Relaxed structures from a DFT study of Te on Ge's site at the coherent twin boundary on (111) in Ge (Fd-3m)

They can include metastable forms, forms that only their symmetry keeps from distorting, and reference structures, such as a clean host or a free molecule. Many lattices were held, and may come from another functional. Learned potentials proposed many of the starting structures, and made any amorphous part.

A periodic cell with the fault and a point defect at one site (239 Ge and 1 Te atoms), relaxed in r2SCAN:
240
Lattice="12.0491 -6.9566 0 0 13.9131 0 0 0 32.8123" pbc="T T T"
Te 11.307 6.528 0.295
Ge 6.025 -3.47 2.443
Ge 4.051 0.018 2.409
Ge 8.038 0 2.446
Ge 2.042 3.499 2.409
Ge 6.032 3.482 2.442
Ge 10.049 3.478 2.447
Ge 0.008 6.953 2.443
Ge 4.019 6.961 2.447
Ge 8.037 6.964 2.447
Ge 10.033 -3.476 2.455
Ge 2.006 10.427 2.455
Ge 0.025 0.015 2.773
Ge 2.096 -1.174 3.296
Ge 6.032 -1.153 3.266
Ge 10.047 -1.154 3.268
Ge 4.025 2.324 3.267
Ge 8.038 2.321 3.268
Ge 12.048 2.311 3.273
Ge 0.031 2.402 3.296
Ge 2.017 5.8 3.266
Ge 6.029 5.8 3.268
Ge 4.025 9.278 3.268
Ge 8.026 9.277 3.273
Ge 10.002 5.775 3.355
Ge 8.033 -4.636 5.73
Ge 6.022 -1.161 5.723
Ge 10.04 -1.157 5.726
Ge 4.021 2.322 5.722
Ge 8.03 2.317 5.727
Ge 2.006 5.796 5.723
Ge 6.022 5.795 5.727
Ge 0.001 9.275 5.73
Ge 4.018 9.273 5.726
Ge 2.02 -1.166 5.752
Ge 0 2.332 5.752
Ge 10.007 5.777 5.795
Ge 8.033 -2.316 6.548
Ge 6.025 1.156 6.549
Ge 10.04 1.162 6.55
Ge 4.014 4.64 6.548
Ge 2.011 8.114 6.548
Ge 6.026 8.114 6.55
Ge 10.038 -5.796 6.559
Ge 12.047 -2.305 6.565
Ge 2.016 1.164 6.55
Ge 8.005 4.621 6.589
Ge -0.001 11.591 6.559
Ge 4.027 11.586 6.565
Ge 10.045 -5.791 9.035
Ge 4.025 -2.32 9.039
Ge 8.037 -2.316 9.027
Ge 2.013 1.162 9.029
Ge 6.028 1.16 9.027
Ge 10.044 1.163 9.029
Ge 0.004 4.646 9.039
Ge 4.018 4.64 9.027
Ge 2.012 8.118 9.027
Ge 6.029 8.117 9.029
Ge 0.007 11.594 9.035
Ge 8.024 4.633 9.056
Ge 4.02 2.321 9.85
Ge 10.042 5.798 9.85
Ge 8.034 -4.635 9.852
Ge 2.014 -1.157 9.852
Ge 6.03 -1.157 9.853
Ge 10.041 -1.156 9.853
Ge 0.005 2.323 9.852
Ge 8.033 2.313 9.86
Ge 2.013 5.801 9.853
Ge 6.019 5.801 9.86
Ge 0.003 9.275 9.852
Ge 4.02 9.273 9.853
Ge 8.037 -4.634 12.306
Ge 2.015 -1.155 12.306
Ge 6.032 -1.156 12.307
Ge 10.045 -1.156 12.307
Ge 0.007 2.323 12.306
Ge 4.022 2.322 12.304
Ge 8.038 2.318 12.312
Ge 2.015 5.801 12.307
Ge 6.026 5.803 12.312
Ge 10.047 5.801 12.305
Ge 0.005 9.278 12.306
Ge 4.022 9.277 12.307
Ge 6.029 -3.475 13.122
Ge 10.046 -3.476 13.121
Ge 0.005 0.003 13.122
Ge 4.022 0.003 13.122
Ge 8.038 0.001 13.128
Ge 2.014 3.482 13.122
Ge 6.029 3.481 13.122
Ge 10.046 3.481 13.122
Ge 0.005 6.959 13.122
Ge 4.019 6.96 13.128
Ge 8.038 6.959 13.122
Ge 2.013 10.438 13.121
Ge 6.03 -3.474 15.578
Ge 10.047 -3.475 15.578
Ge 0.006 0.004 15.579
Ge 4.023 0.004 15.579
Ge 8.039 0.002 15.583
Ge 2.015 3.482 15.579
Ge 6.031 3.482 15.579
Ge 10.048 3.482 15.579
Ge 0.006 6.96 15.578
Ge 4.021 6.961 15.583
Ge 8.039 6.961 15.579
Ge 2.014 10.439 15.578
Ge 10.047 -5.794 16.396
Ge 4.021 -2.315 16.396
Ge 8.038 -2.317 16.396
Ge 2.014 1.163 16.395
Ge 6.03 1.163 16.396
Ge 10.047 1.163 16.395
Ge 0.005 4.64 16.395
Ge 4.022 4.641 16.396
Ge 8.039 4.641 16.396
Ge 2.012 8.12 16.397
Ge 6.03 8.12 16.395
Ge 0.006 11.598 16.396
Ge 10.047 -5.793 18.853
Ge 4.022 -2.315 18.853
Ge 8.039 -2.316 18.852
Ge 2.015 1.164 18.852
Ge 6.031 1.164 18.851
Ge 10.048 1.163 18.852
Ge 0.006 4.641 18.852
Ge 4.024 4.642 18.851
Ge 8.04 4.642 18.853
Ge 2.013 8.12 18.853
Ge 6.031 8.121 18.851
Ge 0.007 11.598 18.853
Ge 8.038 -4.635 19.67
Ge 2.014 -1.155 19.669
Ge 6.03 -1.155 19.666
Ge 10.046 -1.157 19.667
Ge 0.006 2.322 19.669
Ge 4.023 2.323 19.668
Ge 8.04 2.322 19.666
Ge 2.015 5.8 19.666
Ge 6.031 5.802 19.666
Ge 10.047 5.801 19.669
Ge 0.005 9.279 19.67
Ge 4.021 9.279 19.668
Ge 8.038 -4.634 22.124
Ge 2.015 -1.155 22.123
Ge 6.031 -1.154 22.119
Ge 10.046 -1.157 22.121
Ge 0.008 2.323 22.123
Ge 4.026 2.325 22.121
Ge 8.041 2.322 22.119
Ge 2.016 5.801 22.119
Ge 6.032 5.803 22.119
Ge 10.048 5.801 22.123
Ge 0.006 9.278 22.124
Ge 4.021 9.279 22.121
Ge 6.027 -3.473 22.938
Ge 10.047 -3.476 22.943
Ge 0.006 0.004 22.946
Ge 4.024 0.005 22.94
Ge 8.038 0.004 22.943
Ge 2.016 3.482 22.94
Ge 6.036 3.485 22.937
Ge 10.046 3.482 22.943
Ge 0.006 6.956 22.938
Ge 4.023 6.96 22.943
Ge 8.039 6.959 22.943
Ge 2.013 10.439 22.943
Ge 6.022 -3.468 25.414
Ge 10.048 -3.478 25.42
Ge 0.01 0.006 25.424
Ge 4.025 0.01 25.416
Ge 8.038 0.003 25.421
Ge 2.021 3.481 25.416
Ge 6.034 3.484 25.413
Ge 10.046 3.48 25.421
Ge 0.008 6.949 25.413
Ge 4.022 6.96 25.421
Ge 8.037 6.959 25.421
Ge 2.012 10.44 25.421
Ge 8.029 -4.629 26.226
Ge 2.021 -1.152 26.241
Ge 6.029 -1.152 26.243
Ge 10.047 -1.16 26.238
Ge 0.013 2.326 26.241
Ge 4.032 2.328 26.239
Ge 8.038 2.323 26.242
Ge 2.017 5.798 26.243
Ge 6.031 5.8 26.242
Ge 10.05 5.802 26.24
Ge 0.005 9.268 26.226
Ge 4.019 9.281 26.238
Ge 8.016 -4.626 28.678
Ge 6.025 -1.151 28.699
Ge 10.047 -1.163 28.692
Ge 2.039 -1.115 28.693
Ge 0.054 2.323 28.693
Ge 4.015 2.318 28.691
Ge 8.033 2.314 28.698
Ge 2.016 5.794 28.699
Ge 6.021 5.799 28.698
Ge 10.033 5.792 28.698
Ge 0.002 9.255 28.678
Ge 4.017 9.282 28.692
Ge 10.058 -5.772 29.435
Ge 0.031 11.596 29.435
Ge 4.021 -2.315 29.518
Ge 8.035 -2.312 29.513
Ge 6.023 1.167 29.521
Ge 10.039 1.151 29.514
Ge 0.005 4.639 29.518
Ge 4.023 4.633 29.521
Ge 8.027 4.634 29.517
Ge 2.016 8.114 29.513
Ge 6.017 8.118 29.514
Ge 2.039 1.177 29.592
Ge 9.796 -5.63 31.862
Ge 0.022 11.297 31.862
Ge 4.046 -2.269 31.978
Ge 8.012 -2.318 31.974
Ge 10.009 1.084 31.972
Ge 6.014 1.159 31.981
Ge 0.058 4.638 31.978
Ge 4.011 4.628 31.981
Ge 8.036 4.639 31.975
Ge 1.999 8.097 31.974
Ge 5.944 8.125 31.972
Ge 1.809 1.044 32.054
Ge 10.059 -3.392 32.806
Ge 7.999 -0.018 32.799
Ge 12.044 -0.007 32.797
Ge 3.967 0.062 32.762
Ge 2.037 3.404 32.762
Ge 10.001 3.385 32.791
Ge 6.026 3.479 32.792
Ge 3.984 6.936 32.8
Ge 7.932 6.969 32.791
Ge 2.092 10.408 32.806
Ge 6.016 10.433 32.797

A periodic cell with the fault and a point defect at one site (239 Ge and 1 Te atoms), relaxed in r2SCAN:
240
Lattice="12.0491 -6.9566 0 0 13.9131 0 0 0 32.8123" pbc="T T T"
Ge 6.025 -3.477 0.003
Ge 10.033 -3.439 0.001
Ge 4.051 -0.009 0.001
Ge 8.031 0.002 0.009
Ge 2.015 3.516 0.001
Ge 6.023 3.48 0.004
Ge 10.013 3.455 0.002
Ge 7.996 6.947 0.001
Ge -0.001 6.96 0.003
Ge 4.015 6.958 0.008
Ge 2.036 10.412 0.001
Te 12.047 -6.955 0.181
Ge 6.023 -3.477 2.462
Ge 10.027 -3.456 2.458
Ge 4.036 0.002 2.457
Ge 8.03 0.003 2.471
Ge 12.047 0.003 2.462
Ge 2.017 3.5 2.457
Ge 6.02 3.479 2.463
Ge 10.027 3.462 2.458
Ge 4.014 6.959 2.471
Ge 8.008 6.957 2.458
Ge 2.017 10.417 2.457
Ge 8.029 -4.635 3.279
Ge 12.046 -4.564 3.27
Ge 2.067 -1.193 3.27
Ge 6.033 -1.161 3.28
Ge 10.037 -1.145 3.281
Ge 4.014 2.321 3.279
Ge 8.02 2.315 3.282
Ge 12.046 2.32 3.279
Ge 2.008 5.811 3.281
Ge 6.011 5.795 3.282
Ge 9.979 5.765 3.27
Ge 4.023 9.27 3.281
Ge 12.047 -6.953 3.644
Ge 12.045 -4.576 5.735
Ge 6.028 -1.171 5.741
Ge 10.044 -1.148 5.74
Ge 4.003 2.314 5.739
Ge 8.014 2.321 5.741
Ge 12.045 2.328 5.739
Ge 1.997 5.81 5.741
Ge 6.015 5.785 5.741
Ge 9.986 5.768 5.735
Ge 4.025 9.276 5.74
Ge 8.036 9.271 5.739
Ge 2.057 12.723 5.734
Ge 10.056 -5.806 6.525
Ge 8.041 -2.316 6.547
Ge 1.986 1.149 6.525
Ge 6.016 1.151 6.547
Ge 10.03 1.169 6.547
Ge 4.002 4.64 6.547
Ge 12.047 4.659 6.525
Ge 2.012 8.126 6.548
Ge 6.025 8.106 6.547
Ge 4.047 -2.338 6.596
Ge 12.045 -2.279 6.596
Ge 7.997 4.621 6.597
Ge 10.042 -5.799 9.009
Ge 8.035 -2.32 9.028
Ge 2.005 1.157 9.009
Ge 6.021 1.156 9.028
Ge 10.037 1.162 9.028
Ge 4.011 4.637 9.028
Ge 2.008 8.119 9.029
Ge 6.025 8.112 9.029
Ge -0.001 11.596 9.009
Ge 4.036 -2.332 9.059
Ge 12.048 -2.295 9.059
Ge 8.011 4.625 9.06
Ge 12.047 -4.634 9.837
Ge 4.009 2.315 9.842
Ge 12.047 2.324 9.842
Ge 10.035 5.794 9.837
Ge 8.036 9.271 9.842
Ge 2.01 12.75 9.837
Ge 6.033 -1.159 9.862
Ge 10.032 -1.153 9.862
Ge 8.027 2.308 9.862
Ge 2.012 5.804 9.862
Ge 6.012 5.798 9.863
Ge 4.018 9.265 9.862
Ge 8.035 -4.64 12.299
Ge 2.009 -1.161 12.294
Ge 6.032 -1.158 12.314
Ge 10.037 -1.157 12.313
Ge 0.001 2.317 12.294
Ge 4.016 2.316 12.299
Ge 8.033 2.311 12.314
Ge 2.015 5.799 12.314
Ge 6.02 5.798 12.314
Ge 10.043 5.796 12.294
Ge 0.001 9.276 12.298
Ge 4.019 9.268 12.313
Ge 10.043 -3.481 13.116
Ge 4.016 -0.003 13.116
Ge 8.034 -0.002 13.138
Ge 2.008 3.475 13.116
Ge 6.023 3.475 13.12
Ge 10.042 3.478 13.117
Ge 0.001 6.957 13.12
Ge 4.017 6.955 13.139
Ge 8.035 6.954 13.117
Ge 2.009 10.435 13.116
Ge 6.027 10.432 13.12
Ge 0.001 13.911 13.113
Ge 6.028 -3.481 15.577
Ge 10.044 -3.481 15.574
Ge 0.002 -0.002 15.571
Ge 4.018 -0.002 15.574
Ge 8.035 -0.002 15.59
Ge 2.01 3.476 15.574
Ge 6.026 3.476 15.577
Ge 10.044 3.477 15.574
Ge 0.002 6.956 15.577
Ge 4.019 6.955 15.59
Ge 8.036 6.954 15.574
Ge 2.01 10.433 15.574
Ge 10.044 -5.8 16.391
Ge 8.036 -2.323 16.396
Ge 2.009 1.156 16.391
Ge 6.024 1.157 16.396
Ge 10.044 1.159 16.396
Ge 0.002 4.635 16.391
Ge 4.017 4.633 16.396
Ge 8.035 4.635 16.391
Ge 2.009 8.116 16.396
Ge 6.029 8.114 16.396
Ge 0.002 11.593 16.391
Ge 4.018 11.592 16.391
Ge 10.044 -5.799 18.848
Ge 4.019 -2.32 18.848
Ge 2.01 1.158 18.848
Ge 0.002 4.636 18.848
Ge 8.035 4.637 18.848
Ge 0.002 11.593 18.848
Ge 8.036 -2.322 18.851
Ge 6.025 1.159 18.851
Ge 10.045 1.159 18.851
Ge 4.018 4.635 18.851
Ge 2.009 8.116 18.851
Ge 6.028 8.115 18.851
Ge 8.036 -4.64 19.668
Ge 2.01 -1.161 19.665
Ge 6.026 -1.161 19.664
Ge 10.043 -1.161 19.665
Ge 0.002 2.317 19.665
Ge 4.017 2.316 19.667
Ge 8.034 2.317 19.665
Ge 2.01 5.796 19.664
Ge 6.026 5.795 19.665
Ge 10.043 5.795 19.665
Ge 0.002 9.275 19.668
Ge 4.018 9.274 19.665
Ge 8.036 -4.638 22.121
Ge 2.011 -1.159 22.119
Ge 6.028 -1.159 22.118
Ge 10.044 -1.159 22.119
Ge 0.003 2.319 22.119
Ge 4.019 2.319 22.12
Ge 8.036 2.318 22.119
Ge 2.011 5.797 22.118
Ge 6.027 5.797 22.119
Ge 10.043 5.797 22.12
Ge 0.003 9.276 22.121
Ge 4.019 9.275 22.119
Ge 6.026 -3.478 22.938
Ge 10.043 -3.478 22.94
Ge 0.002 0 22.94
Ge 4.019 -0.001 22.939
Ge 8.035 -0.001 22.94
Ge 2.01 3.478 22.939
Ge 6.027 3.478 22.938
Ge 10.042 3.478 22.94
Ge 0.002 6.955 22.938
Ge 4.018 6.956 22.94
Ge 8.034 6.956 22.941
Ge 2.011 10.434 22.939
Ge 6.023 -3.476 25.414
Ge 10.04 -3.476 25.416
Ge 0.002 0 25.418
Ge 4.021 0.001 25.415
Ge 8.035 0.001 25.417
Ge 2.012 3.48 25.416
Ge 6.03 3.481 25.415
Ge 10.042 3.476 25.416
Ge 0.002 6.953 25.414
Ge 4.018 6.957 25.418
Ge 8.032 6.957 25.417
Ge 2.01 10.432 25.416
Ge 8.031 -4.634 26.234
Ge 2.013 -1.16 26.232
Ge 6.027 -1.158 26.239
Ge 10.043 -1.158 26.24
Ge 0.002 2.322 26.232
Ge 4.023 2.322 26.233
Ge 8.035 2.32 26.24
Ge 2.011 5.798 26.239
Ge 6.026 5.798 26.24
Ge 10.041 5.797 26.233
Ge 0.003 9.271 26.233
Ge 4.019 9.276 26.24
Ge 8.019 -4.628 28.688
Ge 2.023 -1.167 28.686
Ge 6.027 -1.157 28.694
Ge 10.039 -1.158 28.694
Ge 0.001 2.336 28.686
Ge 4.032 2.328 28.687
Ge 8.034 2.317 28.694
Ge 2.011 5.798 28.694
Ge 6.024 5.799 28.694
Ge 10.027 5.789 28.687
Ge 0.001 9.259 28.687
Ge 4.017 9.274 28.694
Ge 10.039 -5.794 29.467
Ge 4.026 -2.323 29.517
Ge 8.033 -2.313 29.518
Ge 2.013 1.163 29.466
Ge 6.03 1.159 29.518
Ge 10.039 1.158 29.519
Ge 0.001 4.649 29.518
Ge 4.018 4.643 29.518
Ge 8.025 4.634 29.518
Ge 2.013 8.114 29.518
Ge 6.022 8.116 29.519
Ge 0.002 11.591 29.467
Ge 9.91 -5.72 31.907
Ge 2.135 1.234 31.907
Ge 0 11.447 31.907
Ge 4.023 -2.321 31.974
Ge 8.018 -2.309 31.976
Ge 10.039 1.145 31.976
Ge 6.037 1.169 31.976
Ge -0.001 4.648 31.975
Ge 4.029 4.646 31.975
Ge 8.025 4.635 31.975
Ge 2.007 8.102 31.976
Ge 6.009 8.125 31.976

A periodic cell with the fault and a point defect at one site (239 Ge and 1 Te atoms), relaxed in r2SCAN:
240
Lattice="12.0491 -6.9566 0 0 13.9131 0 0 0 32.8123" pbc="T T T"
Ge 10.03 -3.451 -0.001
Ge 4.057 -0.049 0.023
Ge 1.986 3.538 0.024
Ge 9.988 3.456 0.008
Ge 7.987 6.922 0.008
Ge 2.026 10.412 -0.001
Ge 6.021 3.477 2.44
Ge 6.018 -3.473 2.451
Ge 10.027 -3.477 2.458
Ge 4.025 -0.007 2.469
Ge 8.041 -0.007 2.451
Ge 2.006 3.489 2.469
Ge 10.032 3.457 2.464
Ge 0.002 6.949 2.451
Ge 4.015 6.968 2.45
Ge 8.01 6.96 2.464
Ge 2.002 10.422 2.458
Ge 12.021 6.941 2.62
Ge 12.043 -4.608 3.294
Ge 6.034 -1.16 3.284
Ge 10.042 -1.158 3.281
Ge 4.016 2.319 3.271
Ge 8.019 2.308 3.276
Ge 12.046 2.308 3.278
Ge 2.012 5.806 3.284
Ge 6.009 5.791 3.276
Ge 9.988 5.767 3.297
Ge 4.018 9.276 3.28
Ge 8.022 9.279 3.278
Ge 2.031 12.734 3.294
Ge 12.044 -4.638 5.748
Ge 6.033 -1.161 5.736
Ge 10.042 -1.164 5.735
Ge 4.015 2.318 5.726
Ge 8.028 2.315 5.731
Ge 12.045 2.314 5.733
Ge 2.01 5.805 5.736
Ge 6.019 5.795 5.731
Ge 4.013 9.279 5.735
Ge 8.026 9.274 5.733
Ge 2.005 12.75 5.748
Ge 10.031 5.791 5.751
Ge 4.023 -2.318 6.558
Ge 8.035 -2.323 6.56
Ge 2.01 1.16 6.553
Ge 6.022 1.158 6.554
Ge 10.037 1.157 6.553
Ge 0.004 4.643 6.558
Ge 4.014 4.636 6.554
Ge 8.021 4.631 6.561
Ge 12.045 4.631 6.558
Ge 2.006 8.12 6.56
Ge 6.02 8.114 6.553
Ge 10.033 8.116 6.558
Ge 4.018 -2.318 9.035
Ge 8.035 -2.32 9.035
Ge 2.008 1.159 9.031
Ge 6.024 1.159 9.031
Ge 10.04 1.159 9.031
Ge 0.002 4.639 9.035
Ge 4.016 4.637 9.031
Ge 8.029 4.635 9.037
Ge 12.047 4.637 9.035
Ge 2.008 8.119 9.035
Ge 6.023 8.115 9.031
Ge 10.039 8.115 9.035
Ge 12.048 -4.638 9.852
Ge 6.026 -1.159 9.853
Ge 10.041 -1.16 9.854
Ge 4.015 2.318 9.852
Ge 8.031 2.316 9.854
Ge 12.046 2.317 9.854
Ge 2.009 5.798 9.853
Ge 6.021 5.797 9.854
Ge 10.037 5.795 9.853
Ge 4.016 9.276 9.854
Ge 8.03 9.274 9.854
Ge 2.007 12.753 9.852
Ge 8.033 -4.638 12.308
Ge 2.008 -1.159 12.306
Ge 6.025 -1.158 12.306
Ge 10.042 -1.159 12.308
Ge 0 2.319 12.306
Ge 4.016 2.319 12.306
Ge 8.033 2.318 12.308
Ge 2.01 5.797 12.306
Ge 6.024 5.798 12.308
Ge 10.04 5.797 12.307
Ge 0 9.276 12.308
Ge 4.017 9.276 12.308
Ge 6.024 -3.477 13.122
Ge 10.041 -3.479 13.123
Ge -0.001 0 13.122
Ge 4.016 0 13.122
Ge 8.033 -0.001 13.124
Ge 2.008 3.478 13.122
Ge 6.024 3.478 13.122
Ge 10.04 3.478 13.123
Ge 0.001 6.956 13.122
Ge 4.016 6.957 13.124
Ge 8.032 6.956 13.123
Ge 2.008 10.435 13.123
Ge 6.025 -3.477 15.578
Ge 10.042 -3.478 15.579
Ge 0 0 15.579
Ge 4.017 0 15.579
Ge 8.033 0 15.579
Ge 2.009 3.478 15.579
Ge 6.025 3.478 15.579
Ge 10.041 3.479 15.579
Ge 0.002 6.956 15.578
Ge 4.017 6.957 15.579
Ge 8.033 6.957 15.579
Ge 2.009 10.436 15.579
Ge 10.04 -5.798 16.395
Ge 4.016 -2.319 16.396
Ge 8.033 -2.319 16.396
Ge 2.008 1.159 16.396
Ge 6.024 1.159 16.396
Ge 10.042 1.159 16.392
Ge 0 4.637 16.396
Ge 4.016 4.638 16.396
Ge 8.032 4.638 16.396
Ge 2.008 8.117 16.396
Ge 6.024 8.117 16.392
Ge -0.001 11.594 16.395
Ge 10.043 1.158 18.847
Ge 6.025 8.118 18.847
Ge 10.041 -5.798 18.852
Ge 4.017 -2.318 18.853
Ge 8.034 -2.319 18.852
Ge 2.009 1.16 18.852
Ge 6.025 1.16 18.852
Ge 0.001 4.637 18.853
Ge 4.017 4.638 18.852
Ge 8.033 4.638 18.852
Ge 2.009 8.117 18.852
Ge 0 11.594 18.852
Ge 12.048 -4.639 19.668
Ge 6.026 -1.16 19.667
Ge 10.041 -1.159 19.668
Ge 4.016 2.319 19.67
Ge 8.036 2.317 19.663
Ge 12.048 2.318 19.667
Ge 2.008 5.798 19.667
Ge 6.024 5.801 19.663
Ge 10.041 5.797 19.67
Ge 4.017 9.275 19.668
Ge 8.031 9.275 19.667
Ge 2.006 12.753 19.668
Ge 8.031 -4.638 22.121
Ge 12.048 -4.638 22.121
Ge 6.027 -1.16 22.121
Ge 10.041 -1.157 22.122
Ge 4.019 2.32 22.124
Ge 8.04 2.317 22.115
Ge 2.009 5.799 22.121
Ge 6.026 5.804 22.115
Ge 10.042 5.797 22.125
Ge -0.001 9.274 22.121
Ge 4.018 9.274 22.122
Ge 2.007 12.752 22.121
Ge 6.024 -3.478 22.944
Ge 10.037 -3.477 22.937
Ge 0 0 22.945
Ge 4.016 -0.005 22.938
Ge 8.032 0 22.944
Ge 2.004 3.48 22.938
Ge 6.036 3.485 22.922
Ge 10.042 3.478 22.944
Ge 0 6.956 22.944
Ge 4.017 6.956 22.944
Ge 8.033 6.958 22.944
Ge 2.007 10.43 22.937
Ge 6.025 -3.475 25.423
Ge 10.042 -3.47 25.413
Ge 0.003 0.002 25.425
Ge 4.021 0.006 25.411
Ge 8.032 0.003 25.423
Ge 2.016 3.479 25.411
Ge 6.044 3.49 25.389
Ge 10.044 3.476 25.424
Ge 0.003 6.955 25.423
Ge 4.019 6.955 25.423
Ge 8.032 6.96 25.424
Ge 2.016 10.432 25.413
Ge 8.038 -4.632 26.238
Ge 2.016 -1.165 26.232
Ge 6.023 -1.156 26.244
Ge 10.042 -1.155 26.244
Ge -0.001 2.328 26.232
Ge 4.047 2.336 26.199
Ge 8.034 2.322 26.243
Ge 2.01 5.794 26.244
Ge 6.028 5.797 26.243
Ge 10.043 5.798 26.24
Ge 0.008 9.277 26.238
Ge 4.02 9.274 26.244
Ge 4.006 2.313 28.645
Ge 12.036 -4.633 28.685
Ge 10.041 -1.162 28.701
Ge 6.024 -1.15 28.702
Ge 8.017 2.306 28.702
Ge 12.047 2.3 28.696
Ge 2.016 5.791 28.702
Ge 6.005 5.79 28.702
Ge 10.022 5.786 28.698
Ge 4.014 9.277 28.701
Ge 8.016 9.282 28.696
Ge 2.006 12.74 28.685
Ge 4.018 -2.319 29.518
Ge 8.031 -2.315 29.52
Ge 1.99 1.149 29.451
Ge 6.001 1.165 29.533
Ge 10.035 1.158 29.518
Ge 0.001 4.639 29.518
Ge 4.01 4.615 29.533
Ge 8.016 4.628 29.515
Ge 12.042 4.628 29.487
Ge 2.011 8.112 29.52
Ge 6.02 8.112 29.518
Ge 10.029 8.115 29.487
Ge 2.977 1.719 31.587
Ge 12.022 4.486 31.942
Ge 9.896 8.168 31.942
Ge 8.034 -2.3 31.979
Ge 12.036 -2.305 31.98
Ge 6.056 1.125 32
Ge 10.074 1.153 31.978
Ge 8 4.619 31.974
Ge 4.002 4.682 32
Ge 2.025 8.107 31.979
Ge 6.036 8.148 31.978
Ge 4.022 11.576 31.979
Te 0.154 0.089 32.749
Ge 6.04 -3.465 32.803
Ge 8.085 0.008 32.805
Ge 5.991 3.459 32.791
Ge 0.019 6.963 32.803
Ge 4.049 6.998 32.805
